Relaxed crystal structures

Y4As2O (I4/mmm), relaxed in r2SCAN+rVV10:
{"group": "I4/mmm", "cell": {"a": 4.374, "c": 15.859}, "sites": [["Y", "4c", 0, 0.5, 0], ["Y", "4e", 0, 0, 0.1792], ["As", "4e", 0, 0, 0.3649], ["O", "2a", 0, 0, 0]]}
